Relaxed crystal structures

BaReO4Br (Pmn21), relaxed in r2SCAN:
{"group": "Pmn2_1", "cell": {"a": 5.88, "b": 10.077, "c": 4.641}, "sites": [["Ba", "2a", 0, 0.1959, 0], ["Re", "2a", 0, 0.6294, 0.089], ["O", "2a", 0, 0.4669, 0.9703], ["O", "2a", 0, 0.6283, 0.4588], ["O", "4b", 0.2457, 0.712, 0.9829], ["Br", "2a", 0, 0.9591, 0.4947]]}

Ba3Lu4O9 (R32), relaxed in r2SCAN:
{"group": "R32", "cell": {"a": 5.999, "c": 24.888}, "sites": [["Ba", "3a", 0, 0, 0], ["Ba", "6c", 0, 0, 0.4183], ["Lu", "6c", 0, 0, 0.157], ["Lu", "6c", 0, 0, 0.2819], ["O", "9d", 0.5498, 0, 0], ["O", "18f", 0.0121, 0.4611, 0.4436]]}

BaLu2PtO5 (P4/mbm), relaxed in r2SCAN:
{"group": "P4/mbm", "cell": {"a": 6.428, "c": 5.868}, "sites": [["Ba", "2a", 0, 0, 0], ["Lu", "4h", 0.1738, 0.6738, 0.5], ["Pt", "2d", 0, 0.5, 0], ["O", "2b", 0, 0, 0.5], ["O", "8k", 0.3606, 0.8606, 0.2658]]}

BaLu2PdO5 (P4/mbm), relaxed in r2SCAN:
{"group": "P4/mbm", "cell": {"a": 6.411, "c": 5.838}, "sites": [["Ba", "2a", 0, 0, 0], ["Lu", "4h", 0.1731, 0.6731, 0.5], ["Pd", "2d", 0, 0.5, 0], ["O", "2b", 0, 0, 0.5], ["O", "8k", 0.3591, 0.8591, 0.2628]]}

TlBa2TaO6 (R-3), relaxed in r2SCAN:
{"group": "R-3", "cell": {"a": 5.969, "c": 14.54}, "sites": [["Tl", "3a", 0, 0, 0], ["Ba", "6c", 0, 0, 0.2501], ["Ta", "3b", 0, 0, 0.5], ["O", "18f", 0.0214, 0.4768, 0.2452]]}
